Relaxed surfaces of CrAlTi2Ta2O12 (Cmmm)

Miller indices refer to the conventional cell with roughly a = 6.5 Å, b = 6.5 Å, c = 8.9 Å. A slab's termination, or an adsorbate's site, needn't be the most stable one. Unless it was free, the lattice is the bulk crystal's, which may come from another functional.

A (100) slab with OH added as an adsorbate (6 Al, 6 Cr, 1 H, 73 O, 12 Ta and 12 Ti atoms, net moment 0.9 μB), relaxed in r2SCAN with the first 66 atoms held:
110
Lattice="11.0469 0 0 -3.4223 10.5035 0 0 0 23.9887" pbc="T T F"
O 3.812 5.251 6.185
O 7.624 10.502 6.185
O 8.573 1.795 6.28
O 6.286 3.456 6.28
O 1.339 7.047 6.28
O -0.949 8.708 6.28
Ta 9.786 0.916 7.322
Ta 5.074 4.336 7.322
Ta 2.551 6.167 7.322
Ta -2.161 9.588 7.322
O 2.437 0.747 7.351
O 6.249 0.999 7.384
O -0.045 2.549 7.351
O 3.857 2.702 7.353
O 8.61 4.253 7.383
O 1.375 4.504 7.353
O 6.25 5.999 7.351
O -0.986 6.251 7.384
O 3.768 7.801 7.351
O 7.669 7.954 7.353
O 1.376 9.504 7.383
O 5.187 9.756 7.353
Cr 1.906 2.626 7.531
Al 7.43 2.626 7.461
Al 0.195 7.878 7.461
Cr 5.718 7.877 7.531
Ti 4.356 0.848 7.64
Ti -0.543 4.404 7.64
Ti 8.168 6.099 7.64
Ti 3.269 9.656 7.64
O 0 0 8.767
O 8.606 1.772 8.786
O 6.253 3.48 8.786
O 3.812 5.252 8.767
O 1.372 7.024 8.786
O -0.982 8.732 8.786
O 1.906 2.625 9.444
O 5.718 7.877 9.444
O 4.379 0.83 9.486
O -0.568 4.421 9.486
O 8.192 6.082 9.486
O 3.245 9.673 9.486
Cr 0 0 10.744
Al 5.523 0 10.744
O 1.988 0.173 10.745
O 6.658 1.562 10.744
Ta 3.142 1.728 10.744
Ti 8.585 1.787 10.744
O -0.451 1.944 10.745
O 4.263 3.308 10.743
Ta 0.67 3.523 10.744
Ti 6.274 3.464 10.744
O 8.201 3.689 10.745
O 1.824 5.078 10.743
Al -1.711 5.251 10.744
Cr 3.812 5.251 10.744
O 5.8 5.425 10.745
O -0.577 6.814 10.744
Ti 1.35 7.039 10.744
Ta 6.954 6.98 10.744
O 3.361 7.195 10.745
O 8.076 8.559 10.743
Ti -0.961 8.716 10.744
Ta 4.482 8.775 10.744
O 0.967 8.941 10.745
O 5.637 10.33 10.743
O 4.376 0.831 12.007
O 1.906 2.625 12.047
O -0.564 4.419 12.006
O 8.198 6.063 11.997
O 5.715 7.876 12.016
O 3.236 9.685 11.999
O 0.008 0.034 12.71
O 8.605 1.768 12.707
O 6.254 3.479 12.707
O 3.808 5.23 12.713
O 1.37 7.024 12.702
O -0.972 8.735 12.701
Ti 8.152 6.088 13.831
Ti 3.269 9.666 13.832
Ti 4.351 0.847 13.851
Ti -0.543 4.416 13.852
Cr 1.907 2.627 13.96
Al 7.428 2.627 14.03
Al 0.197 7.877 14.031
O 7.638 7.975 13.99
O 2.429 0.744 14.142
O 6.25 0.999 14.096
O 3.856 2.698 14.146
O 8.609 4.248 14.093
O 1.378 4.508 14.133
O 6.264 5.985 14.143
O -0.987 6.248 14.11
Ta 2.56 6.16 14.149
O 3.811 7.785 14.055
O 1.376 9.506 14.114
Ta -2.168 9.587 14.142
O 5.172 9.773 14.149
Ta 9.784 0.932 14.158
O -0.04 2.55 14.16
Ta 5.081 4.334 14.17
Cr 5.719 7.886 14.222
O 8.577 1.803 15.214
O 6.281 3.441 15.214
O 1.365 7.062 15.2
O -0.979 8.69 15.2
O 3.816 5.258 15.293
O 7.593 10.457 15.294
O 5.824 7.9 15.969
H 5.898 8.804 16.315

A (100) slab with OH added as an adsorbate (6 Al, 6 Cr, 1 H, 73 O, 12 Ta and 12 Ti atoms, net moment 0.2 μB), relaxed in r2SCAN with the first 66 atoms held:
110
Lattice="11.0469 0 0 -3.4223 10.5035 0 0 0 23.9887" pbc="T T F"
O 3.812 5.251 6.185
O 7.624 10.502 6.185
O 8.573 1.795 6.28
O 6.286 3.456 6.28
O 1.339 7.047 6.28
O -0.949 8.708 6.28
Ta 9.786 0.916 7.322
Ta 5.074 4.336 7.322
Ta 2.551 6.167 7.322
Ta -2.161 9.588 7.322
O 2.437 0.747 7.351
O 6.249 0.999 7.384
O -0.045 2.549 7.351
O 3.857 2.702 7.353
O 8.61 4.253 7.383
O 1.375 4.504 7.353
O 6.25 5.999 7.351
O -0.986 6.251 7.384
O 3.768 7.801 7.351
O 7.669 7.954 7.353
O 1.376 9.504 7.383
O 5.187 9.756 7.353
Cr 1.906 2.626 7.531
Al 7.43 2.626 7.461
Al 0.195 7.878 7.461
Cr 5.718 7.877 7.531
Ti 4.356 0.848 7.64
Ti -0.543 4.404 7.64
Ti 8.168 6.099 7.64
Ti 3.269 9.656 7.64
O 0 0 8.767
O 8.606 1.772 8.786
O 6.253 3.48 8.786
O 3.812 5.252 8.767
O 1.372 7.024 8.786
O -0.982 8.732 8.786
O 1.906 2.625 9.444
O 5.718 7.877 9.444
O 4.379 0.83 9.486
O -0.568 4.421 9.486
O 8.192 6.082 9.486
O 3.245 9.673 9.486
Cr 0 0 10.744
Al 5.523 0 10.744
O 1.988 0.173 10.745
O 6.658 1.562 10.744
Ta 3.142 1.728 10.744
Ti 8.585 1.787 10.744
O -0.451 1.944 10.745
O 4.263 3.308 10.743
Ta 0.67 3.523 10.744
Ti 6.274 3.464 10.744
O 8.201 3.689 10.745
O 1.824 5.078 10.743
Al -1.711 5.251 10.744
Cr 3.812 5.251 10.744
O 5.8 5.425 10.745
O -0.577 6.814 10.744
Ti 1.35 7.039 10.744
Ta 6.954 6.98 10.744
O 3.361 7.195 10.745
O 8.076 8.559 10.743
Ti -0.961 8.716 10.744
Ta 4.482 8.775 10.744
O 0.967 8.941 10.745
O 5.637 10.33 10.743
O 4.364 0.828 11.964
O 1.9 2.627 12.035
O -0.565 4.417 11.995
O 8.196 6.074 11.996
O 5.746 7.846 12.026
O 3.293 9.641 11.969
O 0.024 0.015 12.616
O 3.812 5.232 12.649
O 8.623 1.811 12.689
O 6.261 3.502 12.689
O 1.355 7.002 12.693
O -0.985 8.719 12.693
Ti 4.402 0.818 13.813
Ti -0.535 4.395 13.849
Ti 8.169 6.088 13.845
Cr 5.741 7.86 13.919
O 6.221 1.054 13.984
Cr 1.906 2.616 13.95
Al 7.419 2.613 14
Al 0.208 7.881 14.014
O 1.333 9.507 14.049
O 5.284 9.732 13.965
O 2.418 0.745 14.099
Ta 9.755 0.896 14.126
O -0.053 2.535 14.12
O 3.847 2.706 14.104
O 8.616 4.234 14.113
O 1.379 4.503 14.121
O 6.259 5.976 14.131
O -0.98 6.243 14.107
Ta 2.554 6.185 14.148
O 3.807 7.741 14.065
O 7.691 7.95 14.095
Ta 5.077 4.302 14.161
Ta -2.119 9.582 14.159
Ti 3.293 9.626 14.206
O 8.529 1.719 15.202
O 6.284 3.434 15.208
O 1.36 7.063 15.2
O -0.943 8.7 15.216
O 7.62 10.495 15.239
O 3.809 5.237 15.262
O 3.44 9.824 15.978
H 7.259 0.118 16.354

A (100) slab with OH added as an adsorbate (6 Al, 6 Cr, 1 H, 73 O, 12 Ta and 12 Ti atoms), relaxed in r2SCAN with the first 66 atoms held:
110
Lattice="11.0469 0 0 -3.4223 10.5035 0 0 0 23.9887" pbc="T T F"
O 3.812 5.251 6.185
O 7.624 10.502 6.185
O 8.573 1.795 6.28
O 6.286 3.456 6.28
O 1.339 7.047 6.28
O -0.949 8.708 6.28
Ta 9.786 0.916 7.322
Ta 5.074 4.336 7.322
Ta 2.551 6.167 7.322
Ta -2.161 9.588 7.322
O 2.437 0.747 7.351
O 6.249 0.999 7.384
O -0.045 2.549 7.351
O 3.857 2.702 7.353
O 8.61 4.253 7.383
O 1.375 4.504 7.353
O 6.25 5.999 7.351
O -0.986 6.251 7.384
O 3.768 7.801 7.351
O 7.669 7.954 7.353
O 1.376 9.504 7.383
O 5.187 9.756 7.353
Cr 1.906 2.626 7.531
Al 7.43 2.626 7.461
Al 0.195 7.878 7.461
Cr 5.718 7.877 7.531
Ti 4.356 0.848 7.64
Ti -0.543 4.404 7.64
Ti 8.168 6.099 7.64
Ti 3.269 9.656 7.64
O 0 0 8.767
O 8.606 1.772 8.786
O 6.253 3.48 8.786
O 3.812 5.252 8.767
O 1.372 7.024 8.786
O -0.982 8.732 8.786
O 1.906 2.625 9.444
O 5.718 7.877 9.444
O 4.379 0.83 9.486
O -0.568 4.421 9.486
O 8.192 6.082 9.486
O 3.245 9.673 9.486
Cr 0 0 10.744
Al 5.523 0 10.744
O 1.988 0.173 10.745
O 6.658 1.562 10.744
Ta 3.142 1.728 10.744
Ti 8.585 1.787 10.744
O -0.451 1.944 10.745
O 4.263 3.308 10.743
Ta 0.67 3.523 10.744
Ti 6.274 3.464 10.744
O 8.201 3.689 10.745
O 1.824 5.078 10.743
Al -1.711 5.251 10.744
Cr 3.812 5.251 10.744
O 5.8 5.425 10.745
O -0.577 6.814 10.744
Ti 1.35 7.039 10.744
Ta 6.954 6.98 10.744
O 3.361 7.195 10.745
O 8.076 8.559 10.743
Ti -0.961 8.716 10.744
Ta 4.482 8.775 10.744
O 0.967 8.941 10.745
O 5.637 10.33 10.743
O 4.392 0.851 12.011
O 1.907 2.626 12.044
O -0.579 4.402 11.999
O 8.176 6.065 11.999
O 5.719 7.878 12.044
O 3.261 9.691 12.01
O 8.789 1.636 12.603
O 6.067 3.611 12.603
O 3.78 5.265 12.635
O -3.4 10.476 12.632
O 1.396 7.007 12.661
O -1.004 8.75 12.661
Ti 4.289 0.797 13.867
Ti -0.561 4.43 13.863
Ti 8.196 6.088 13.863
Ti 3.243 9.577 13.867
Cr 1.908 2.633 13.963
O -0.931 6.328 13.974
Al 0.192 7.872 13.974
Cr 5.725 7.882 13.962
O 1.332 9.442 13.954
O 2.428 0.747 14.125
Ta 9.698 0.997 14.137
O -0.051 2.552 14.129
O 3.87 2.692 14.126
Ta 5.177 4.277 14.137
O 6.254 5.994 14.13
O 3.772 7.792 14.127
O 5.174 9.766 14.123
O 1.385 4.496 14.157
Ta 2.547 6.128 14.152
O 7.659 7.96 14.155
Ta -2.195 9.569 14.151
O 8.719 4.4 14.338
O 6.139 0.846 14.495
O 11.036 0.025 15.219
O 3.84 5.248 15.222
O 1.353 7.055 15.174
O -0.945 8.724 15.174
O 8.608 1.715 15.429
O 6.199 3.464 15.43
Al 6.901 1.897 15.777
O 6.361 1.147 17.205
H 6.514 1.418 18.106

A (100) slab (6 Al, 6 Cr, 72 O, 12 Ta and 12 Ti atoms), relaxed in r2SCAN with the first 66 atoms held:
108
Lattice="11.0469 0 0 -3.4223 10.5035 0 0 0 23.9887" pbc="T T F"
O 3.812 5.251 6.185
O 7.624 10.502 6.185
O 8.573 1.795 6.28
O 6.286 3.456 6.28
O 1.339 7.047 6.28
O -0.949 8.708 6.28
Ta 9.786 0.916 7.322
Ta 5.074 4.336 7.322
Ta 2.551 6.167 7.322
Ta -2.161 9.588 7.322
O 2.437 0.747 7.351
O 6.249 0.999 7.384
O -0.045 2.549 7.351
O 3.857 2.702 7.353
O 8.61 4.253 7.383
O 1.375 4.504 7.353
O 6.25 5.999 7.351
O -0.986 6.251 7.384
O 3.768 7.801 7.351
O 7.669 7.954 7.353
O 1.376 9.504 7.383
O 5.187 9.756 7.353
Cr 1.906 2.626 7.531
Al 7.43 2.626 7.461
Al 0.195 7.878 7.461
Cr 5.718 7.877 7.531
Ti 4.356 0.848 7.64
Ti -0.543 4.404 7.64
Ti 8.168 6.099 7.64
Ti 3.269 9.656 7.64
O 0 0 8.767
O 8.606 1.772 8.786
O 6.253 3.48 8.786
O 3.812 5.252 8.767
O 1.372 7.024 8.786
O -0.982 8.732 8.786
O 1.906 2.625 9.444
O 5.718 7.877 9.444
O 4.379 0.83 9.486
O -0.568 4.421 9.486
O 8.192 6.082 9.486
O 3.245 9.673 9.486
Cr 0 0 10.744
Al 5.523 0 10.744
O 1.988 0.173 10.745
O 6.658 1.562 10.744
Ta 3.142 1.728 10.744
Ti 8.585 1.787 10.744
O -0.451 1.944 10.745
O 4.263 3.308 10.743
Ta 0.67 3.523 10.744
Ti 6.274 3.464 10.744
O 8.201 3.689 10.745
O 1.824 5.078 10.743
Al -1.711 5.251 10.744
Cr 3.812 5.251 10.744
O 5.8 5.425 10.745
O -0.577 6.814 10.744
Ti 1.35 7.039 10.744
Ta 6.954 6.98 10.744
O 3.361 7.195 10.745
O 8.076 8.559 10.743
Ti -0.961 8.716 10.744
Ta 4.482 8.775 10.744
O 0.967 8.941 10.745
O 5.637 10.33 10.743
O 4.38 0.83 12.003
O 1.906 2.626 12.045
O -0.567 4.422 12.002
O 8.191 6.08 12.003
O 5.717 7.877 12.045
O 3.245 9.674 12.002
O 0 0.002 12.721
O 8.606 1.769 12.704
O 6.253 3.482 12.704
O 3.815 5.251 12.722
O 1.372 7.022 12.703
O -0.979 8.733 12.703
Ti 4.352 0.844 13.848
Ti -0.542 4.412 13.849
Ti 8.163 6.094 13.848
Ti 3.274 9.661 13.848
Cr 1.906 2.625 13.959
Al 7.429 2.624 14.031
Al 0.198 7.879 14.031
Cr 5.718 7.879 13.959
O 2.437 0.747 14.135
O 6.249 0.999 14.103
O -0.043 2.549 14.14
O 3.857 2.701 14.139
O 8.611 4.252 14.103
O 1.376 4.504 14.134
O 6.251 5.999 14.142
O -0.985 6.25 14.107
O 3.767 7.801 14.136
O 7.671 7.954 14.131
O 1.377 9.504 14.107
O 5.187 9.757 14.137
Ta 9.791 0.921 14.167
Ta 5.072 4.333 14.168
Ta 2.553 6.169 14.167
Ta -2.162 9.584 14.167
O 8.574 1.795 15.209
O 6.286 3.456 15.21
O 1.34 7.047 15.21
O -0.949 8.707 15.21
O 3.812 5.252 15.304
O -3.422 10.501 15.303

A (100) slab (6 Al, 6 Cr, 72 O, 12 Ta and 12 Ti atoms), relaxed in HSE06+D4 with the first 66 atoms held:
108
Lattice="11.0469 0 0 -3.4223 10.5035 0 0 0 23.9887" pbc="T T F"
O 3.812 5.251 6.185
O 7.624 10.502 6.185
O 8.573 1.795 6.28
O 6.286 3.456 6.28
O 1.339 7.047 6.28
O -0.949 8.708 6.28
Ta 9.786 0.916 7.322
Ta 5.074 4.336 7.322
Ta 2.551 6.167 7.322
Ta -2.161 9.588 7.322
O 2.437 0.747 7.351
O 6.249 0.999 7.384
O -0.045 2.549 7.351
O 3.857 2.702 7.353
O 8.61 4.253 7.383
O 1.375 4.504 7.353
O 6.25 5.999 7.351
O -0.986 6.251 7.384
O 3.768 7.801 7.351
O 7.669 7.954 7.353
O 1.376 9.504 7.383
O 5.187 9.756 7.353
Cr 1.906 2.626 7.531
Al 7.43 2.626 7.461
Al 0.195 7.878 7.461
Cr 5.718 7.877 7.531
Ti 4.356 0.848 7.64
Ti -0.543 4.404 7.64
Ti 8.168 6.099 7.64
Ti 3.269 9.656 7.64
O 0 0 8.767
O 8.606 1.772 8.786
O 6.253 3.48 8.786
O 3.812 5.252 8.767
O 1.372 7.024 8.786
O -0.982 8.732 8.786
O 1.906 2.625 9.444
O 5.718 7.877 9.444
O 4.379 0.83 9.486
O -0.568 4.421 9.486
O 8.192 6.082 9.486
O 3.245 9.673 9.486
Cr 0 0 10.744
Al 5.523 0 10.744
O 1.988 0.173 10.745
O 6.658 1.562 10.744
Ta 3.142 1.728 10.744
Ti 8.585 1.787 10.744
O -0.451 1.944 10.745
O 4.263 3.308 10.743
Ta 0.67 3.523 10.744
Ti 6.274 3.464 10.744
O 8.201 3.689 10.745
O 1.824 5.078 10.743
Al -1.711 5.251 10.744
Cr 3.812 5.251 10.744
O 5.8 5.425 10.745
O -0.577 6.814 10.744
Ti 1.35 7.039 10.744
Ta 6.954 6.98 10.744
O 3.361 7.195 10.745
O 8.076 8.559 10.743
Ti -0.961 8.716 10.744
Ta 4.482 8.775 10.744
O 0.967 8.941 10.745
O 5.637 10.33 10.743
O 4.378 0.831 11.995
O 1.906 2.626 12.027
O -0.566 4.42 11.995
O 8.191 6.083 11.995
O 5.719 7.878 12.027
O 3.246 9.672 11.995
O 0 -0.001 12.711
O 8.607 1.77 12.68
O 6.252 3.48 12.68
O 3.812 5.251 12.711
O 1.372 7.022 12.68
O -0.983 8.732 12.68
Ti 4.358 0.845 13.827
Ti -0.546 4.405 13.827
Ti 8.17 6.097 13.827
Ti 3.266 9.657 13.827
Cr 1.906 2.626 13.936
Cr 5.718 7.877 13.936
Al 7.429 2.625 13.996
Al 0.194 7.877 13.996
O 2.443 0.747 14.102
Ta 9.786 0.915 14.137
O 6.24 0.988 14.077
O -0.047 2.554 14.102
O 3.858 2.697 14.104
Ta 5.073 4.336 14.137
O 8.618 4.263 14.077
O 1.369 4.504 14.104
O 6.255 5.999 14.102
O -0.994 6.239 14.077
Ta 2.551 6.167 14.137
O 3.766 7.806 14.102
O 7.671 7.949 14.104
O 1.384 9.515 14.077
Ta -2.162 9.588 14.137
O 5.182 9.756 14.104
O 8.574 1.795 15.17
O 6.285 3.456 15.17
O 1.339 7.046 15.17
O -0.95 8.708 15.17
O 0 0.001 15.267
O 3.813 5.252 15.267

A (100) slab with OH added as an adsorbate (6 Al, 6 Cr, 1 H, 73 O, 12 Ta and 12 Ti atoms, net moment 1 μB), relaxed in HSE06+D4 with the first 66 atoms held:
110
Lattice="11.0469 0 0 -3.4223 10.5035 0 0 0 23.9887" pbc="T T F"
O 3.812 5.251 6.185
O 7.624 10.502 6.185
O 8.573 1.795 6.28
O 6.286 3.456 6.28
O 1.339 7.047 6.28
O -0.949 8.708 6.28
Ta 9.786 0.916 7.322
Ta 5.074 4.336 7.322
Ta 2.551 6.167 7.322
Ta -2.161 9.588 7.322
O 2.437 0.747 7.351
O 6.249 0.999 7.384
O -0.045 2.549 7.351
O 3.857 2.702 7.353
O 8.61 4.253 7.383
O 1.375 4.504 7.353
O 6.25 5.999 7.351
O -0.986 6.251 7.384
O 3.768 7.801 7.351
O 7.669 7.954 7.353
O 1.376 9.504 7.383
O 5.187 9.756 7.353
Cr 1.906 2.626 7.531
Al 7.43 2.626 7.461
Al 0.195 7.878 7.461
Cr 5.718 7.877 7.531
Ti 4.356 0.848 7.64
Ti -0.543 4.404 7.64
Ti 8.168 6.099 7.64
Ti 3.269 9.656 7.64
O 0 0 8.767
O 8.606 1.772 8.786
O 6.253 3.48 8.786
O 3.812 5.252 8.767
O 1.372 7.024 8.786
O -0.982 8.732 8.786
O 1.906 2.625 9.444
O 5.718 7.877 9.444
O 4.379 0.83 9.486
O -0.568 4.421 9.486
O 8.192 6.082 9.486
O 3.245 9.673 9.486
Cr 0 0 10.744
Al 5.523 0 10.744
O 1.988 0.173 10.745
O 6.658 1.562 10.744
Ta 3.142 1.728 10.744
Ti 8.585 1.787 10.744
O -0.451 1.944 10.745
O 4.263 3.308 10.743
Ta 0.67 3.523 10.744
Ti 6.274 3.464 10.744
O 8.201 3.689 10.745
O 1.824 5.078 10.743
Al -1.711 5.251 10.744
Cr 3.812 5.251 10.744
O 5.8 5.425 10.745
O -0.577 6.814 10.744
Ti 1.35 7.039 10.744
Ta 6.954 6.98 10.744
O 3.361 7.195 10.745
O 8.076 8.559 10.743
Ti -0.961 8.716 10.744
Ta 4.482 8.775 10.744
O 0.967 8.941 10.745
O 5.637 10.33 10.743
O 4.374 0.83 12.001
O 1.906 2.625 12.031
O -0.563 4.419 12
O 8.196 6.064 11.991
O 5.716 7.877 12.006
O 3.238 9.685 11.994
O 0.008 0.038 12.708
O 8.606 1.768 12.687
O 6.252 3.48 12.686
O 3.808 5.226 12.71
O 1.372 7.023 12.681
O -0.975 8.736 12.681
Ti 4.352 0.842 13.828
Ti -0.546 4.422 13.828
Ti 8.151 6.085 13.808
Ti 3.27 9.671 13.809
Cr 1.907 2.627 13.938
Al 7.429 2.627 13.999
O 3.825 7.785 14.013
Al 0.197 7.877 14
O 7.627 7.971 13.958
O 2.435 0.743 14.109
Ta 9.79 0.935 14.127
O 6.245 0.986 14.065
O -0.042 2.558 14.128
O 3.858 2.69 14.114
Ta 5.076 4.33 14.14
O 8.615 4.26 14.064
O 1.371 4.509 14.1
O 6.262 5.991 14.107
O -0.998 6.239 14.081
Ta 2.561 6.156 14.119
O 1.386 9.516 14.085
Ta -2.17 9.59 14.111
O 5.173 9.767 14.115
Cr 5.717 7.886 14.185
O 8.576 1.799 15.176
O 6.282 3.444 15.175
O 1.372 7.067 15.16
O -0.986 8.686 15.161
O 3.813 5.255 15.26
O 7.591 10.456 15.262
O 5.815 7.902 15.905
H 5.908 8.8 16.256
